Relaxed surfaces of Ba2LaYPd4 (Pm)

Miller indices refer to the conventional cell with roughly a = 6.0 Å, b = 4.6 Å, c = 8.3 Å, beta = 109.2°. A slab's termination, or an adsorbate's site, needn't be the most stable one. Unless it was free, the lattice is the bulk crystal's, which may come from another functional.

A (100) slab (6 Ba, 3 La, 12 Pd and 3 Y atoms), relaxed in r2SCAN with the first 8 atoms held:
24
Lattice="4.6478 0 0 0 8.304 0 0 0 30.1917" pbc="T T F"
Y 2.324 0.974 13.548
Ba 2.324 5.171 13.552
Pd 0 7.591 14.077
Pd 0 2.647 14.205
Pd 2.324 7.497 15.875
Pd 2.324 2.742 16.082
La 0 0.994 16.644
Ba 0 5.024 16.617
Ba 2.324 3.206 7.705
Y 2.324 7.361 8.092
Pd 0 0.741 8.589
Pd 0 5.66 8.567
Pd 2.324 5.502 10.237
Pd 2.324 0.853 10.421
Ba 0 3.103 10.937
La 0 7.375 11.033
Y 2.324 2.904 19.157
Ba 2.324 7.11 19.22
Pd 0 1.206 19.739
Pd 0 4.602 19.828
Pd 2.324 1.146 21.499
Pd 2.324 4.677 21.524
La 0 2.911 22.174
Ba 0 7.054 22.418

A (001) slab (4 Ba, 2 La, 8 Pd and 2 Y atoms), relaxed in r2SCAN with the first 6 atoms held:
16
Lattice="4.6478 0 0 0 5.9694 0 0 0 30.3826" pbc="T T F"
Pd 0 1.496 12.505
Pd 2.324 3.168 13.176
Ba 2.324 0.217 14.626
Ba 0 3.069 15.757
Pd 0 0.018 17.225
Pd 2.324 1.824 17.742
Ba 0 5.689 7.97
Pd 0 2.732 9.461
Pd 2.324 4.567 9.837
Y 2.324 1.538 10.71
La 0 4.49 11.74
Y 2.324 4.835 18.597
La 0 1.811 19.61
Pd 0 4.763 20.423
Pd 2.324 0.537 20.929
Ba 2.324 3.688 22.398

A (011) slab (6 Ba, 3 La, 12 Pd and 3 Y atoms), relaxed in r2SCAN with the first 8 atoms held:
24
Lattice="5.9694 0 0 -2.6881 9.1287 0 0 0 27.1347" pbc="T T F"
Pd 1.824 6.78 11.9
Y -1.146 7.514 12.335
Ba 3.069 3.888 12.89
Pd 3.168 0.483 13.576
Pd 0.018 5.151 13.637
Ba 0.217 1.731 14.314
La 1.79 7.177 14.835
Pd -1.192 7.851 15.234
Pd 4.934 0.98 8.339
Y 1.795 0.775 8.618
Ba 2.964 6.658 8.569
Pd 3.218 2.884 9.655
Pd 0.031 7.509 9.726
Ba 0.173 4.121 10.094
La 4.582 0.438 10.992
Pd 1.565 1.169 11.348
Pd 1.756 4.376 15.857
Y -1.26 5.132 16.199
Ba 3.091 1.464 17.013
Pd -0.012 2.749 17.516
Pd 0.474 7.175 17.492
Ba -2.374 8.107 18.615
La 1.487 4.765 18.7
Pd 4.324 4.7 18.87

A (11-2) slab (8 Ba, 4 La, 16 Pd and 4 Y atoms), relaxed in r2SCAN with the first 16 atoms held:
32
Lattice="7.5654 0 0 -0.2662 9.6969 0 0 0 26.1347" pbc="T T F"
Pd 4.722 9.149 10.871
Pd 1.072 3.784 11.245
Ba 7.132 6.914 11.169
La 3.533 2.002 11.264
Pd 1.869 9.154 11.761
Y 7.355 1.224 11.865
Ba 3.454 6.045 11.898
Pd 5.891 3.713 12.292
Pd 2.133 1.602 13.843
Ba 4.277 9.064 14.141
La 0.678 4.152 14.235
Pd 5.782 5.933 14.216
Pd 6.845 1.607 14.733
Y 4.499 3.373 14.836
Ba 0.598 8.195 14.87
Pd 3.036 5.863 15.263
Ba 2.448 4.762 8.009
Pd 0.042 7.071 8.204
Pd 3.888 1.61 8.429
La 6.11 9.528 8.369
Ba 6.296 3.828 8.923
Pd 4.698 6.978 8.944
Y 2.331 8.763 8.997
Pd 1.127 1.554 9.31
Pd 6.849 3.764 16.81
Pd 2.998 8.084 17.148
Ba 1.718 1.553 17.166
La 5.405 6.314 17.185
Pd 3.984 3.78 17.564
Y 1.622 5.521 17.612
Pd 0.209 8.025 17.855
Ba 5.557 0.728 18.02

A (10-1) slab (6 Ba, 3 La, 12 Pd and 3 Y atoms), relaxed in r2SCAN with the first 8 atoms held:
24
Lattice="4.6478 0 0 0 8.5146 0 0 0 30.609" pbc="T T F"
Pd 0 4.47 13.408
Ba 0 0.863 13.607
Y 2.324 6.083 14.132
Pd 2.324 3.207 14.692
Pd 0 6.899 15.734
La 0 4.044 16.462
Ba 2.324 0.706 16.919
Pd 2.324 5.725 17.201
Ba 0 3.549 7.811
Pd 0 6.771 8.222
Y 2.324 8.297 8.773
Pd 2.324 5.399 9.178
Pd 0 0.795 10.12
La 0 6.329 11.026
Ba 2.324 2.969 11.308
Pd 2.324 8.056 11.735
Pd 0 2.116 18.908
Ba 0 7.108 19.203
Y 2.324 3.761 19.541
Pd 2.324 0.84 20.342
Pd 0 4.631 21.184
La 0 1.758 21.913
Pd 2.324 3.402 22.314
Ba 2.324 6.455 22.688

A (010) slab (6 Ba, 3 La, 12 Pd and 3 Y atoms), relaxed in r2SCAN with the first 8 atoms held:
24
Lattice="5.9694 0 0 -2.6881 7.8569 0 0 0 27.4194" pbc="T T F"
Pd 3.168 1.936 12.548
Ba 0.217 3.386 12.548
Pd 1.824 6.502 12.548
Y -1.146 7.355 12.548
La 4.478 0.481 14.872
Pd 1.496 1.265 14.872
Ba 3.069 4.517 14.872
Pd 0.018 5.985 14.872
Ba 0.362 3.29 7.577
Pd 3.324 1.707 7.988
Pd 1.967 6.918 8.003
Y -1.086 7.405 8.238
Ba 3.111 4.502 10.096
Pd 0.12 5.872 10.192
La 4.528 0.532 10.33
Pd 1.508 1.422 10.265
Y -1.222 7.317 17.09
Pd 1.812 6.411 17.182
Pd 3.087 1.989 17.27
Ba 0.156 3.41 17.298
La 4.394 0.449 19.285
Pd 1.311 0.963 19.399
Pd -0.123 6.169 19.405
Ba 2.929 4.563 19.787

A (20-1) slab (8 Ba, 4 La, 16 Pd and 4 Y atoms), relaxed in r2SCAN with the first 12 atoms held:
32
Lattice="4.6478 0 0 0 15.7251 0 0 0 27.86" pbc="T T F"
Pd 0 1.769 12.21
Ba 0 11.096 12.332
Ba 2.324 4.359 12.507
Pd 2.324 13.671 12.527
Pd 0 6.429 13.865
La 0 15.075 13.892
Pd 2.324 1.184 13.995
Y 2.324 8.193 13.978
Pd 0 9.519 15.192
Ba 0 3.12 15.314
Pd 2.324 5.695 15.51
Ba 2.324 12.108 15.489
Pd 0 6.791 8.243
Y 2.324 8.411 8.257
Ba 0 3.612 8.988
Pd 0 9.807 9.314
Ba 2.324 12.42 9.349
Pd 2.324 5.841 9.619
La 0 7.333 11.01
Pd 0 14.384 10.98
Y 2.324 0.428 11.123
Pd 2.324 9.25 11.051
La 0 7.088 16.772
Pd 2.324 9.004 16.796
Pd 0 14.076 16.836
Y 2.324 0.151 16.855
Pd 0 1.517 18.093
Ba 0 10.844 18.482
Pd 2.324 13.411 18.481
Ba 2.324 3.751 18.836
Pd 2.324 0.73 19.581
La 0 14.777 19.749

A (023) slab (12 Ba, 6 La, 24 Pd and 6 Y atoms), relaxed in r2SCAN with the first 18 atoms held:
48
Lattice="5.9694 0 0 0.5933 21.0081 0 0 0 26.2302" pbc="T T F"
Pd 1.496 0.946 11.377
Pd 5.105 18.452 11.376
Pd 0.48 11.952 11.823
Ba 6.351 15.425 11.797
Y 2.136 19.091 11.943
La 1.79 9.322 12.595
Ba 3.499 13.036 12.784
Pd 3.299 16.523 12.771
Pd 1.824 6.406 13.115
Pd 4.778 9.908 13.115
Ba 3.069 3.379 13.535
Pd 3.761 20.914 13.561
Y 4.824 7.044 13.681
La 5.071 18.283 14.333
Ba 0.217 0.99 14.523
Pd 5.988 4.477 14.51
Pd 5.105 15.368 14.853
Pd 2.09 18.87 14.854
Ba 6.215 19.043 8.136
Pd 4.95 1.456 8.521
Y 1.827 1.173 8.655
Pd 0.503 14.847 8.755
La 1.789 12.401 9.196
Ba 3.432 16.179 9.191
Pd 3.272 19.598 9.372
Ba 3.087 6.588 9.829
Pd 1.807 9.57 9.761
Pd 4.631 13.004 9.8
Pd 3.212 3.025 10.169
Y 4.775 10.148 10.31
Ba 0.195 4.082 10.887
La 4.535 0.353 11.006
Pd 5.992 7.581 11.028
Pd 0.46 8.86 15.304
Ba 0.415 12.328 15.345
Y 2.063 16.023 15.284
La 1.807 6.235 16.043
Pd 3.305 13.406 16.112
Pd 1.912 3.356 16.524
Pd 4.782 6.757 16.469
Ba 3.523 9.833 16.521
Pd 3.793 17.796 16.939
Y 4.771 3.935 16.967
Ba 3.105 0.287 17.146
Pd 0.073 1.487 17.529
La 4.742 15.166 17.713
Pd 1.616 15.01 17.794
Ba 0.932 18.416 18.153

A (021) slab (10 Ba, 5 La, 20 Pd and 5 Y atoms), relaxed in r2SCAN with the first 16 atoms held:
40
Lattice="5.9694 0 0 0.5933 16.3868 0 0 0 27.6854" pbc="T T F"
Ba 3.069 4.331 11.794
Pd 5.988 5.739 12.21
Pd 5.105 14.429 12.357
Y 2.136 15.247 12.599
La 1.79 7.996 12.878
Pd 4.778 8.748 13.1
Pd 3.168 1.198 13.29
Ba 0.217 2.587 13.701
Ba 6.351 11.866 14.022
Pd 3.299 13.273 14.439
Pd 1.824 5.576 14.585
Y 4.824 6.394 14.827
La 5.071 15.53 15.106
Pd 2.09 16.282 15.329
Pd 0.48 8.732 15.519
Ba 3.499 10.122 15.93
Pd 5.038 0.314 8.095
Y 1.852 0.157 8.477
Ba 0.378 3.879 8.879
Pd 3.353 2.411 8.991
Ba 6.233 13.416 9.135
Pd 3.335 14.5 10.111
Pd 1.851 7.123 10.291
Y 4.838 7.697 10.56
La 4.628 0.503 10.813
Pd 1.577 1.345 10.976
Pd 0.442 9.959 11.036
Ba 3.423 11.412 11.315
Ba 3.133 2.994 16.36
Pd 5.999 4.521 16.7
Pd 5.027 13.047 16.767
Y 1.968 13.905 16.911
La 1.767 6.677 17.184
Pd 4.713 7.201 17.416
Pd 3.729 16.288 17.644
Ba 0.325 1.057 18.585
Pd 3.156 12.035 18.695
Ba 6.206 10.564 18.761
La 4.692 14.271 19.379
Pd 1.524 14.179 19.612

A (013) slab (10 Ba, 5 La, 20 Pd and 5 Y atoms), relaxed in r2SCAN with the first 14 atoms held:
40
Lattice="5.9694 0 0 -2.6881 16.0046 0 0 0 27.3636" pbc="T T F"
Y -1.146 13.734 11.514
Pd 1.496 0.621 11.912
Ba 3.069 6.267 12.463
Ba 0.217 3.687 12.619
Pd 1.824 9.266 13.052
La 1.79 12.192 13.511
Pd 0.48 14.931 13.638
Pd 0.018 6.987 13.742
Y -1.146 9.685 13.795
Pd -1.192 12.577 14.194
Ba 3.069 2.217 14.745
Ba -2.471 15.642 14.9
Pd 1.824 5.217 15.334
La 1.79 8.143 15.793
Ba 2.918 14.543 7.93
Pd 4.493 1.424 8.711
La 4.475 4.262 8.976
Y 1.472 1.79 9.343
Pd -0.021 15.193 9.289
Pd 3.223 6.77 9.407
Pd 1.368 4.646 9.775
Ba 3.119 10.427 10.153
Ba 0.203 7.732 10.272
Pd 1.842 13.316 10.705
La 4.473 0.213 11.325
Pd 3.212 2.991 11.308
Pd 0.039 11.018 11.485
Pd 0.461 10.899 15.898
Pd 0.035 2.948 15.992
Y 4.823 5.646 16.004
Pd -1.198 8.533 16.537
Ba 0.395 14.196 17.144
Ba 3.485 11.479 17.191
Pd 1.921 1.209 17.558
Pd 3.353 15.08 17.905
La 1.837 4.042 18.071
Pd 0.592 6.701 18.053
Y 4.81 1.617 18.162
Pd 4.805 4.425 18.555
Ba 3.776 7.367 19.412

A (012) slab (8 Ba, 4 La, 16 Pd and 4 Y atoms), relaxed in r2SCAN with the first 16 atoms held:
32
Lattice="5.9694 0 0 -2.6881 12.1712 0 0 0 26.3926" pbc="T T F"
Pd 3.168 6.574 10.9
La 4.478 3.86 11.289
Pd 4.512 0.9 11.387
Ba 3.069 10.015 11.371
Pd 1.496 4.366 11.888
Y 1.542 1.451 12.039
Ba 0.217 7.51 12.007
Pd 0.018 10.963 12.492
Pd 3.168 3.025 13.901
La 4.478 0.311 14.29
Ba 3.069 6.465 14.371
Pd 1.824 9.522 14.387
Pd 1.496 0.817 14.888
Ba 0.217 3.96 15.007
Y -1.146 10.073 15.039
Pd 0.018 7.413 15.492
Ba -0.209 1.532 8.254
Pd 3.202 9.918 8.287
La -1.508 7.365 8.357
Pd 4.497 4.497 8.516
Pd 1.352 7.887 9.042
Ba 0.18 11.046 8.959
Y 1.501 4.991 9.138
Pd 2.702 2.337 9.5
Pd 0.488 11.652 16.885
Pd 1.91 6.039 17.328
La 1.799 8.936 17.282
Ba 3.1 2.975 17.477
Pd -1.193 9.404 17.759
Y -1.185 6.549 17.856
Ba 0.249 0.273 18.108
Pd 0.077 4.001 18.06

A (12-2) slab (12 Ba, 6 La, 24 Pd and 6 Y atoms), relaxed in r2SCAN with the first 18 atoms held:
48
Lattice="9.5162 0 0 -3.8739 11.5022 0 0 0 27.7053" pbc="T T F"
Pd 4.578 4.275 11.839
Pd 0.428 2.242 11.883
Pd -2.035 8.251 12.133
Y -3.589 10.7 12.549
Ba 7.825 4.949 12.571
La 3.089 1.911 13.142
Ba 1.258 7.677 13.078
Pd 1.646 4.458 13.475
Pd -0.982 10.408 13.831
Pd 4.384 8.375 13.875
Pd 5.795 2.882 14.125
Y 4.241 5.332 14.54
Ba 2.265 11.082 14.563
Ba -0.428 2.308 15.07
La -2.471 8.044 15.133
Pd 5.602 10.591 15.467
Pd 6.848 5.039 15.822
Pd 2.698 3.006 15.866
Pd 7.718 1.243 8.307
Ba 5.316 3.988 8.395
Pd 4.952 7.263 8.545
Ba -1.038 6.868 8.851
Y 3.887 9.878 8.881
La 0.775 1.18 9.206
Pd -0.78 3.708 9.662
Pd 2.254 7.488 9.87
Pd -3.109 9.583 9.884
Pd 3.395 2.227 10.212
Ba -0.007 10.386 10.478
Y 1.892 4.626 10.628
Ba 6.782 1.542 11.173
La 4.839 7.18 11.253
Pd 3.266 9.767 11.575
Pd 0.228 9.093 16.147
Y 2.503 0.076 16.414
Ba 0.57 5.743 16.492
La 5.423 2.603 17.128
Ba 3.477 8.38 17.193
Pd 3.997 5.118 17.388
Pd 1.293 11.264 17.73
Pd -2.985 9.18 17.787
Pd 8.144 3.655 18.047
Y 6.551 6.119 18.363
Ba 8.653 0.392 18.817
La -0.478 8.991 18.955
Pd 2.721 0.335 19.078
Ba 1.983 3.457 19.284
Pd -0.41 6.048 19.361
